Relaxed structures: P-3m1 SrMg2N2(10-11) on P3221 SiO2(10-10)

3 cells of SrMg2N2(10-11) on 3 of SiO2(10-10), with [11-2-3] along [1-21-3]; the film is strained by +3.6% and −0.4% in the plane and −0.8% along its normal. The learned potential PET-MAD placed the film on the substrate, for up to three pairs of terminations. DFT then relaxed up to 6 Å on each side of the interface, with the rest of the substrate held and the rest of the film rigid, and the same atoms of each slab alone.

The interface (42 Mg, 42 N, 90 O, 45 Si and 21 Sr atoms), relaxed in r2SCAN+rVV10:
240
Lattice="4.874 5.3827 0 -9.748 5.3827 0 0 0 53.76" pbc="T T F"
O -5.275 4.505 6.59
O -0.401 4.505 6.59
O -5.275 9.888 6.59
Si -4.905 3.753 7.842
Si -0.031 3.753 7.842
Si -4.905 9.136 7.842
O -0.739 2.419 8.384
O -5.613 7.802 8.384
O -0.739 7.802 8.384
O -3.799 4.196 8.938
O 1.075 4.196 8.938
O -3.799 9.578 8.938
O -7.62 6.56 9.528
O -2.746 6.56 9.528
O 2.128 6.56 9.528
Si -1.279 1.794 9.773
Si -6.153 7.177 9.773
Si -1.279 7.177 9.773
Si -8.588 5.38 10.049
Si -3.714 5.38 10.049
Si 1.16 5.38 10.049
O -0.319 0.599 10.28
O -5.193 5.982 10.28
O -0.319 5.982 10.28
O -1.312 2.972 10.876
O -6.186 8.355 10.876
O -1.312 8.355 10.876
O -8.052 4.76 11.433
O -3.178 4.76 11.433
O 1.696 4.76 11.433
Si -2.255 3.579 12.036
Si 2.619 3.579 12.036
Si -2.255 8.961 12.036
O -3.198 2.396 12.6
O 1.676 2.396 12.6
O -3.198 7.778 12.6
O -6.204 4.193 13.201
O -1.33 4.193 13.201
O 3.544 4.193 13.201
O -0.345 1.19 13.769
O -5.219 6.573 13.769
O -0.345 6.573 13.769
Si 1.132 1.794 13.995
Si -3.742 7.177 13.995
Si 1.132 7.177 13.995
Si -6.179 5.383 14.295
Si -1.305 5.383 14.295
Si 3.569 5.383 14.295
O -7.656 5.987 14.521
O -2.782 5.987 14.521
O 2.092 5.987 14.521
O -3.767 2.984 15.089
O 1.107 2.984 15.089
O -3.767 8.367 15.089
O -5.636 4.779 15.687
O -0.762 4.779 15.687
O 4.112 4.779 15.687
Si -4.701 3.589 16.256
Si 0.173 3.589 16.256
Si -4.701 8.971 16.256
O -0.762 2.398 16.824
O -5.636 7.781 16.824
O -0.762 7.781 16.824
O -3.767 4.193 17.422
O 1.107 4.193 17.422
O -3.767 9.575 17.422
O -7.656 6.573 17.99
O -2.782 6.573 17.99
O 2.092 6.573 17.99
Si -1.305 1.794 18.216
Si -6.179 7.177 18.216
Si -1.305 7.177 18.216
Si -8.616 5.383 18.516
Si -3.742 5.383 18.516
Si 1.132 5.383 18.516
O -0.345 0.604 18.742
O -5.219 5.987 18.742
O -0.345 5.987 18.742
O -1.33 2.984 19.31
O -6.204 8.367 19.31
O -1.33 8.367 19.31
O -8.073 4.779 19.908
O -3.199 4.779 19.908
O 1.675 4.779 19.908
Si -2.264 3.589 20.477
Si 2.61 3.589 20.477
Si -2.264 8.971 20.477
O -3.199 2.398 21.045
O 1.675 2.398 21.045
O -3.199 7.781 21.045
O -6.204 4.193 21.643
O -1.33 4.193 21.643
O 3.544 4.193 21.643
O -0.345 1.19 22.211
O -5.219 6.573 22.211
O -0.345 6.573 22.211
Si 1.132 1.794 22.437
Si -3.742 7.177 22.437
Si 1.132 7.177 22.437
Si -6.177 5.383 22.729
Si -1.315 5.378 22.741
Si 3.576 5.386 22.735
O -7.646 5.996 22.937
O 2.081 5.963 22.943
O -2.793 5.98 22.955
O -3.75 3.025 23.475
O -3.643 8.432 23.483
O 0.906 2.847 23.681
O -0.877 4.69 24.141
O -5.642 4.784 24.127
O 4.183 4.784 24.113
Si -4.639 8.948 24.648
Si -0.296 3.282 24.699
Si -4.664 3.615 24.658
O -1.422 2.102 24.91
O -5.545 7.623 24.885
O -0.685 7.772 25.203
O -3.709 4.208 25.809
O -7.699 6.424 25.855
O -3.9 9.45 26.027
O 0.139 3.579 26.25
O 2.006 5.362 26.157
O -2.834 6.675 26.174
Si -6.274 7.103 26.217
Si -1.859 1.264 26.256
Si -1.332 7.189 26.558
Si -8.657 5.542 26.848
O -0.464 0.668 26.865
Si -3.644 5.419 26.893
O -5.268 5.963 26.972
Si 0.798 4.803 27.137
O -0.342 6.018 27.146
O -6.376 8.305 27.243
O -2.498 2.13 27.433
O -1.419 8.284 27.739
Mg -1.668 3.669 28.256
N -3.034 5.166 28.393
N -8.131 5.529 28.442
Sr -3.995 8.07 28.385
Mg -6.206 4.729 28.487
N 0.974 4.27 28.757
Mg -7.489 7.835 28.754
Sr 3.536 5.343 29.213
Sr 0.509 7.544 29.199
N -5.887 8.184 29.985
N -1.942 2.901 30.151
N -5.325 4.485 30.275
Mg -3.259 4.673 30.385
Mg -0.065 3.503 30.517
Mg -5.895 6.358 30.822
Mg -5.277 8.703 31.811
Mg -2.03 6.969 32.033
Mg 1.38 5.198 32.19
Sr -2.167 2.384 32.492
N 3.374 5.014 32.539
Sr -8.694 5.788 32.55
N 0.036 6.75 32.501
N 0.381 3.414 32.644
Sr -5.457 4.037 32.617
N -3.279 8.541 32.579
N -2.927 5.175 32.698
N -6.235 6.772 32.88
Mg 2.412 3.142 33.441
Mg -0.92 5.031 33.423
Mg -4.196 6.819 33.485
Mg 3.495 5.343 34.604
Mg 0.245 7.137 34.604
Mg -3.004 8.931 34.604
N -2.557 1.704 35.267
N -5.806 3.498 35.267
N -9.056 5.292 35.267
Sr 0.002 2.648 35.42
Sr -3.247 4.442 35.42
Sr -6.496 6.236 35.42
N 2.563 3.593 35.574
N -0.687 5.387 35.574
N -3.936 7.181 35.574
Mg 1.385 5.336 36.237
Mg -1.864 7.13 36.237
Mg -5.114 8.924 36.237
Mg -2.37 2.083 37.38
Mg -5.619 3.877 37.38
Mg -8.868 5.672 37.38
N -0.298 2.033 38.043
N -3.547 3.827 38.043
N -6.796 5.621 38.043
Sr 2.261 2.977 38.196
Sr -0.988 4.771 38.196
Sr -4.237 6.565 38.196
N 1.573 5.716 38.35
N -1.677 7.511 38.35
N -4.926 9.305 38.35
Mg 3.644 5.665 39.013
Mg 0.395 7.459 39.013
Mg -2.855 9.253 39.013
Mg -0.11 2.412 40.157
Mg -3.36 4.206 40.157
Mg -6.609 6.001 40.157
N 1.961 2.362 40.82
N -1.288 4.156 40.82
N -4.537 5.95 40.82
Sr 1.271 5.1 40.972
Sr -1.978 6.894 40.972
Sr -5.228 8.688 40.972
N -1.042 0.663 41.127
N -4.292 2.457 41.127
N -7.541 4.251 41.127
Mg -2.22 2.405 41.79
Mg -5.47 4.199 41.79
Mg -8.719 5.994 41.79
Mg 2.142 2.756 42.927
Mg -1.107 4.55 42.927
Mg -4.357 6.345 42.927
N 0.961 4.487 43.542
N -2.288 6.281 43.542
N -5.537 8.075 43.542
Sr 3.54 5.476 43.728
Sr 0.29 7.271 43.728
Sr -2.959 9.065 43.728
N -2.04 2.8 43.939
N -5.29 4.594 43.939
N -8.539 6.388 43.939
Mg 0.028 2.748 44.59
Mg -3.221 4.542 44.59
Mg -6.471 6.336 44.59
Mg 1.175 4.95 45.598
Mg -2.074 6.745 45.598
Mg -5.323 8.539 45.598
N 3.234 4.858 46.248
N -0.016 6.652 46.248
N -3.265 8.447 46.248
Sr -2.371 2.155 46.679
N 0.239 3.23 46.664
Sr -5.621 3.95 46.679
N -3.01 5.024 46.664
Sr -8.87 5.744 46.679
N -6.259 6.819 46.664
Mg 2.303 3.146 47.14
Mg -0.947 4.94 47.14
Mg -4.196 6.735 47.14

The strained slab of P-3m1 SrMg2N2(10-11) alone (42 Mg, 42 N and 21 Sr atoms), relaxed in r2SCAN+rVV10:
105
Lattice="4.874 5.3827 0 -9.748 5.3827 0 0 0 32" pbc="T T F"
Mg 2.053 2.657 7.077
Mg -1.196 4.452 7.077
Mg -4.446 6.246 7.077
N 0.867 4.367 7.54
Sr 3.47 5.457 7.527
N -2.383 6.162 7.54
Sr 0.221 7.255 7.524
N -5.633 7.956 7.54
Sr -3.028 9.048 7.524
N -2.131 2.74 7.96
N -5.38 4.533 7.959
N -8.629 6.327 7.96
Mg -0.068 2.65 8.602
Mg -3.317 4.445 8.602
Mg -6.566 6.239 8.602
Mg 1.078 4.857 9.61
Mg -2.17 6.652 9.61
Mg -5.42 8.445 9.61
N 3.15 4.811 10.251
N -0.1 6.605 10.252
N -3.349 8.399 10.252
Sr -2.436 2.122 10.469
Sr -5.685 3.916 10.47
Sr -8.934 5.71 10.469
N 0.143 3.118 10.651
N -3.107 4.912 10.651
N -6.356 6.706 10.651
Mg 2.21 3.05 11.266
Mg -1.039 4.844 11.267
Mg -4.288 6.638 11.267
Mg 3.323 5.193 12.407
Mg 0.074 6.987 12.407
Mg -3.175 8.781 12.407
N -2.728 1.554 13.07
N -5.978 3.348 13.07
N -9.227 5.142 13.07
Sr -0.169 2.498 13.223
Sr -3.418 4.292 13.223
Sr -6.668 6.086 13.223
N 2.391 3.443 13.377
N -0.858 5.237 13.377
N -4.107 7.032 13.377
Mg 1.213 5.186 14.04
Mg -2.036 6.98 14.04
Mg -5.285 8.774 14.04
Mg -2.541 1.933 15.183
Mg -5.79 3.728 15.183
Mg -9.04 5.522 15.183
N -0.469 1.883 15.846
N -3.719 3.677 15.846
N -6.968 5.472 15.846
Sr 2.09 2.827 15.999
Sr -1.159 4.621 15.999
Sr -4.409 6.415 15.999
N 1.401 5.567 16.154
N -1.848 7.361 16.154
N -5.097 9.155 16.154
Mg 3.473 5.515 16.817
Mg 0.223 7.309 16.817
Mg -3.026 9.104 16.817
Mg -0.282 2.263 17.96
Mg -3.531 4.057 17.96
Mg -6.78 5.851 17.96
N 1.79 2.212 18.623
N -1.459 4.006 18.623
N -4.709 5.801 18.623
Sr 1.1 4.95 18.775
Sr -2.149 6.745 18.775
Sr -5.399 8.539 18.775
N 3.66 5.896 18.93
N 0.411 7.69 18.93
N -2.838 9.484 18.93
Mg -2.392 2.256 19.593
Mg -5.641 4.05 19.593
Mg -8.89 5.844 19.593
Mg 1.971 2.606 20.73
Mg -1.279 4.401 20.73
Mg -4.528 6.195 20.73
N 0.79 4.337 21.345
N -2.459 6.131 21.345
N -5.709 7.925 21.345
Sr 3.368 5.327 21.531
Sr 0.119 7.121 21.531
Sr -3.13 8.915 21.531
N -2.212 2.65 21.742
N -5.461 4.444 21.742
N -8.71 6.239 21.742
Mg -0.143 2.598 22.393
Mg -3.393 4.392 22.393
Mg -6.642 6.187 22.393
Mg 1.004 4.801 23.401
Mg -2.245 6.595 23.401
Mg -5.495 8.389 23.401
N 3.062 4.708 24.051
N -0.187 6.503 24.051
N -3.436 8.297 24.051
Sr -2.543 2.006 24.482
N 0.068 3.081 24.467
Sr -5.792 3.8 24.482
N -3.181 4.875 24.467
Sr -9.041 5.594 24.482
N -6.431 6.669 24.467
Mg 2.131 2.997 24.943
Mg -1.118 4.791 24.943
Mg -4.368 6.585 24.943

The interface (42 Mg, 42 N, 90 O, 45 Si and 21 Sr atoms), relaxed in r2SCAN+rVV10:
240
Lattice="4.874 5.3827 0 -9.748 5.3827 0 0 0 53.76" pbc="T T F"
O -3.89 3.945 7.439
O 0.984 3.945 7.439
O -3.89 9.328 7.439
O -6.995 6.143 7.677
O -2.121 6.143 7.677
O 2.753 6.143 7.677
Si -8.28 5.165 8.228
Si -3.406 5.165 8.228
Si 1.468 5.165 8.228
Si -1.035 1.584 8.446
Si -5.91 6.967 8.446
Si -1.035 6.967 8.446
O 0.406 1.032 8.535
O -4.468 6.415 8.535
O 0.406 6.415 8.535
O -1.316 2.802 9.39
O -6.19 8.185 9.39
O -1.316 8.185 9.39
O -7.778 4.863 9.792
O -2.904 4.863 9.792
O 1.97 4.863 9.792
Si -2.238 3.586 10.488
Si 2.636 3.586 10.488
Si -2.238 8.969 10.488
O -3.248 2.47 11.063
O 1.626 2.47 11.063
O -3.248 7.852 11.063
O -6.176 4.16 11.674
O -1.302 4.16 11.674
O 3.572 4.16 11.674
O -0.342 1.18 12.197
O -5.216 6.563 12.197
O -0.342 6.563 12.197
Si 1.129 1.802 12.442
Si -3.745 7.185 12.442
Si 1.129 7.185 12.442
Si -6.179 5.383 12.743
Si -1.305 5.383 12.743
Si 3.569 5.383 12.743
O -7.656 5.987 12.969
O -2.782 5.987 12.969
O 2.092 5.987 12.969
O -3.767 2.984 13.537
O 1.107 2.984 13.537
O -3.767 8.367 13.537
O -5.636 4.779 14.135
O -0.762 4.779 14.135
O 4.112 4.779 14.135
Si -4.701 3.589 14.704
Si 0.173 3.589 14.704
Si -4.701 8.971 14.704
O -0.762 2.398 15.272
O -5.636 7.781 15.272
O -0.762 7.781 15.272
O -3.767 4.193 15.87
O 1.107 4.193 15.87
O -3.767 9.575 15.87
O -7.656 6.573 16.438
O -2.782 6.573 16.438
O 2.092 6.573 16.438
Si -1.305 1.794 16.664
Si -6.179 7.177 16.664
Si -1.305 7.177 16.664
Si -8.616 5.383 16.964
Si -3.742 5.383 16.964
Si 1.132 5.383 16.964
O -0.345 0.604 17.19
O -5.219 5.987 17.19
O -0.345 5.987 17.19
O -1.33 2.984 17.758
O -6.204 8.367 17.758
O -1.33 8.367 17.758
O -8.073 4.779 18.356
O -3.199 4.779 18.356
O 1.675 4.779 18.356
Si -2.264 3.589 18.924
Si 2.61 3.589 18.924
Si -2.264 8.971 18.924
O -3.199 2.398 19.493
O 1.675 2.398 19.493
O -3.199 7.781 19.493
O -6.204 4.193 20.091
O -1.33 4.193 20.091
O 3.544 4.193 20.091
O -0.345 1.19 20.659
O -5.219 6.573 20.659
O -0.345 6.573 20.659
Si 1.132 1.794 20.885
Si -3.742 7.177 20.885
Si 1.132 7.177 20.885
Si -6.179 5.383 21.185
Si -1.305 5.383 21.185
Si 3.569 5.383 21.185
O -7.656 5.987 21.411
O -2.782 5.987 21.411
O 2.092 5.987 21.411
O -3.767 2.984 21.979
O 1.107 2.984 21.979
O -3.767 8.367 21.979
O -5.65 4.795 22.581
O -0.754 4.774 22.566
O 4.13 4.765 22.576
Si -4.771 3.546 23.087
Si 0.327 3.74 23.195
Si -4.587 9.06 23.182
O -0.867 7.666 23.439
O -0.486 2.634 24.034
O -5.384 7.978 24.1
O -3.468 9.753 24.116
O 1.292 4.491 24.221
O -3.904 4.102 24.318
O 2.27 6.719 24.568
O -2.833 6.428 24.873
Si -1.374 7.119 24.858
O -7.402 6.627 25.03
Si -1.157 1.741 25.156
Si -8.402 5.407 25.352
Si 1.229 5.727 25.355
O -0.492 5.813 25.37
Si -5.978 7.268 25.413
O -0.194 0.476 25.506
Si -3.733 5.205 25.462
O -1.187 8.443 25.812
O -5.08 5.994 25.936
O -1.475 2.412 26.627
O 2.097 4.997 26.566
O -7.952 4.583 26.708
O 0.868 7.09 26.658
O -6.047 8.311 26.707
O -3.2 4.339 26.768
O 1.186 2.466 27.205
Si -2.963 2.727 27.32
Si -1.854 8.898 27.268
Si 2.23 3.614 27.442
Mg -0.863 6.363 27.506
O -2.627 7.475 27.565
Mg -4.411 8.809 27.937
Mg 3.299 5.918 28.313
N -6.104 4.045 28.721
Sr -7.226 6.343 28.81
N -2.783 2.354 28.946
Sr -0.32 3.187 29
Sr -3.787 5.237 28.999
N 2.298 4.146 29.06
N -9.562 5.525 29.107
N -1.059 5.656 29.337
N -4.609 7.574 29.537
Mg 0.888 6.095 29.845
Mg -2.348 7.73 29.752
Mg -5.546 9.345 30.119
Mg -2.727 2.74 31.05
Mg -6.038 4.429 31.04
Mg 0.398 0.772 31.064
N -0.699 2.57 31.685
N -3.986 4.383 31.664
N -7.28 6.109 31.677
Sr 1.789 3.449 31.836
Sr -1.422 5.367 31.806
N 1.165 6.324 31.925
Sr -4.7 7.047 31.883
N -2.075 8.076 31.92
N -5.439 9.825 32.13
Mg -0.028 8.007 32.629
Mg 3.177 6.199 32.668
Mg -3.307 9.767 32.657
Mg -0.567 2.949 33.797
Mg -3.816 4.744 33.797
Mg -7.066 6.538 33.797
N 1.505 2.899 34.461
N -1.745 4.693 34.461
N -4.994 6.488 34.461
Sr 0.815 5.637 34.613
Sr -2.435 7.431 34.613
Sr -5.684 9.226 34.613
N -1.499 1.2 34.768
N -4.748 2.994 34.768
N -7.998 4.788 34.768
Mg 0.572 1.148 35.431
Mg -2.677 2.943 35.431
Mg -5.926 4.737 35.431
Mg 1.692 3.279 36.574
Mg -1.557 5.073 36.574
Mg -4.807 6.867 36.574
N 0.514 5.022 37.237
N -2.735 6.817 37.237
N -5.984 8.611 37.237
Sr 3.074 5.966 37.39
Sr -0.176 7.761 37.39
Sr -3.425 9.555 37.39
N 0.76 1.529 37.544
N -2.489 3.323 37.544
N -5.739 5.117 37.544
Mg -0.418 3.272 38.207
Mg -3.667 5.066 38.207
Mg -6.917 6.86 38.207
Mg 0.702 5.402 39.35
Mg -2.548 7.196 39.35
Mg -5.797 8.99 39.35
N 2.774 5.351 40.013
N -0.476 7.146 40.013
N -3.725 8.94 40.013
Sr 0.459 0.913 40.166
Sr -2.791 2.707 40.166
Sr -6.04 4.501 40.166
N -0.23 3.652 40.321
N -3.479 5.447 40.321
N -6.729 7.241 40.321
Mg 1.841 3.601 40.983
Mg -1.408 5.395 40.983
Mg -4.657 7.189 40.983
Mg 2.954 5.746 42.121
Mg -0.295 7.54 42.121
Mg -3.545 9.334 42.121
N 0.149 0.299 42.736
N -3.101 2.094 42.736
N -6.35 3.888 42.736
Sr -0.522 3.083 42.922
Sr -3.771 4.878 42.922
Sr -7.021 6.672 42.922
N 2.021 3.995 43.133
N -1.228 5.79 43.133
N -4.477 7.584 43.133
Mg 0.84 5.738 43.783
Mg -2.409 7.532 43.783
Mg -5.659 9.326 43.783
Mg 0.363 0.763 44.792
Mg -2.886 2.557 44.792
Mg -6.136 4.351 44.792
N -0.828 2.465 45.442
N -4.078 4.259 45.442
N -7.327 6.054 45.442
Sr 1.69 3.351 45.873
Sr -1.559 5.145 45.873
N 1.052 6.22 45.858
Sr -4.809 6.939 45.873
N -2.198 8.014 45.858
N -5.447 9.808 45.858
Mg 3.115 6.136 46.334
Mg -0.135 7.93 46.334
Mg -3.384 9.724 46.334
